Relaxed surfaces of CsFeO2 (Ima2)

Miller indices refer to the conventional cell with roughly a = 6.1 Å, b = 8.4 Å, c = 5.9 Å. A slab's termination, or an adsorbate's site, needn't be the most stable one. Unless it was free, the lattice is the bulk crystal's, which may come from another functional.

A (110) slab (6 Cs, 6 Fe and 12 O atoms), relaxed in r2SCAN+U with the first 10 atoms held:
24
Lattice="5.8909 0 0 2.9454 5.1708 0 0 0 30.4206" pbc="T T F"
Cs 0.027 0.005 12.469
O 5.579 3.439 13.071
Cs 2.972 1.702 13.673
Fe 5.89 3.443 14.909
O 7.651 3.959 15.275
O 5.579 1.707 15.511
O 4.705 4.625 15.748
Fe 2.944 5.141 16.114
Cs 2.972 1.712 17.35
O 8.524 5.146 17.952
O 2.59 1.874 8.477
Cs 2.947 5.096 8.613
Fe 2.878 1.698 10.125
O 4.612 2.111 10.597
O 5.479 5.135 10.647
O 1.73 2.849 10.962
Fe 5.831 3.39 11.225
Cs 5.9 3.469 18.47
Fe 5.783 0.11 19.84
O 1.686 0.504 20.23
O 4.684 1.499 20.472
Fe 2.87 1.889 20.618
O 2.321 3.663 20.645
Cs 5.7 3.696 22.141

A (310) slab (24 Cs, 24 Fe and 48 O atoms), relaxed in r2SCAN+U with the first 34 atoms held:
96
Lattice="11.7817 0 0 2.9454 12.9995 0 0 0 28.0288" pbc="T T F"
O 5.579 3.415 12.073
O 11.47 3.415 12.073
Cs 2.972 10.927 12.312
Cs 8.863 10.927 12.312
Fe 2.944 0.005 12.804
Fe 8.835 0.005 12.804
O 4.705 0.621 12.95
O 10.596 0.621 12.95
O 2.633 7.518 13.044
O 8.524 7.518 13.044
O 1.76 1.416 13.138
O 7.651 1.416 13.138
Fe 5.89 2.031 13.283
Fe 11.78 2.031 13.283
Cs 2.972 4.109 13.775
Cs 8.863 4.109 13.775
O 5.579 11.622 14.014
O 11.47 11.622 14.014
Cs 5.917 6.134 14.254
Cs 11.808 6.134 14.254
Fe 2.944 8.212 14.746
Fe 8.835 8.212 14.746
O 4.705 8.828 14.891
O 10.596 8.828 14.891
O 5.579 2.726 14.985
O 11.47 2.726 14.985
O 7.651 9.623 15.079
O 13.541 9.623 15.079
Fe 5.89 10.238 15.225
Fe 11.78 10.238 15.225
Cs 2.972 12.317 15.716
Cs 8.863 12.317 15.716
O 2.633 6.829 15.956
O 8.524 6.829 15.956
Cs 5.966 7.087 8.531
Cs 11.838 7.103 8.51
O 8.849 0.352 8.796
O 10.808 10.22 8.985
Cs 8.81 3.508 9.087
O 4.827 9.949 9.109
O 5.764 4.138 9.193
O 11.703 4.188 9.195
Fe 3.046 9.694 9.224
Fe 9.063 9.831 9.175
O 7.843 11.152 9.21
O 13.677 11.053 9.415
Fe 11.893 11.726 9.468
Fe 6.034 11.282 9.673
Cs 2.994 3.261 9.831
Cs 6.134 0.95 9.905
Cs 11.633 1.002 9.898
O 2.549 8.126 9.992
O 8.619 8.28 10.02
Fe 5.906 4.769 10.865
Fe 11.763 4.775 10.88
O 7.596 5.552 11.034
O 5.518 12.359 11.071
O 1.697 5.449 11.193
O 4.664 6.177 11.16
O 10.584 6.22 11.157
O 11.452 12.004 11.237
Fe 2.924 6.812 11.337
Fe 8.851 6.871 11.313
Cs 11.82 8.901 11.868
Cs 5.92 8.776 11.967
Cs 8.867 1.469 16.058
Cs 2.983 1.342 16.156
Fe 5.863 3.435 16.701
Fe 11.807 3.381 16.702
O 1.749 4.067 16.838
O 5.561 11.238 16.794
O 7.618 4.019 16.895
O 10.511 4.675 16.937
O 4.698 4.844 16.881
O 11.407 10.881 16.958
Fe 2.976 5.48 17.15
Fe 8.81 5.463 17.158
O 11.618 1.986 18.019
O 5.43 2.128 18.036
Cs 11.823 6.981 18.145
Cs 8.68 9.231 18.134
Cs 3.202 9.293 18.123
Fe 11.907 11.978 18.346
Fe 6.01 11.513 18.562
O 7.79 12.194 18.616
Fe 0.233 0.409 18.849
Fe 5.974 0.574 18.798
O 2.814 6.066 18.833
O 8.763 6.085 18.834
O 13.717 12.111 18.808
O 7.76 0.329 18.885
Cs 5.874 6.709 18.982
O 1.97 0.008 19.056
O 5.905 9.888 19.235
Cs 2.856 3.134 19.513
Cs 9.058 3.162 19.498

A (100) slab (8 Cs, 8 Fe and 16 O atoms), relaxed in r2SCAN+U with the first 14 atoms held:
32
Lattice="5.8909 0 0 0 8.4336 0 0 0 28.3503" pbc="T T F"
Fe 2.944 1.067 12.679
O 4.705 1.7 12.679
O 1.76 2.517 12.679
Fe 5.89 3.149 12.679
Cs 2.972 5.285 12.679
Cs 0.027 7.366 12.679
O 2.633 0 14.175
O 5.579 4.217 14.175
Cs 0.027 1.068 15.671
Cs 2.972 3.149 15.671
Fe 5.89 5.284 15.671
O 1.76 5.917 15.671
O 4.705 6.734 15.671
Fe 2.944 7.366 15.671
Cs 5.879 8.394 7.654
O 2.848 0.244 8.299
O 1.771 5.948 9.572
Fe 2.953 7.472 9.633
O 4.699 6.696 9.675
Cs 2.922 2.727 9.758
Fe 0.084 5.473 9.931
O 5.597 4.157 11.104
O 2.658 8.318 11.278
O 5.604 4.101 17.073
O 2.652 8.373 17.246
Fe 3.03 1.256 18.419
Cs 5.867 6.944 18.593
O 1.754 2.479 18.675
Fe 0.007 3.255 18.717
O 4.716 1.731 18.778
O 5.794 4.461 20.051
Cs 2.934 4.178 20.696
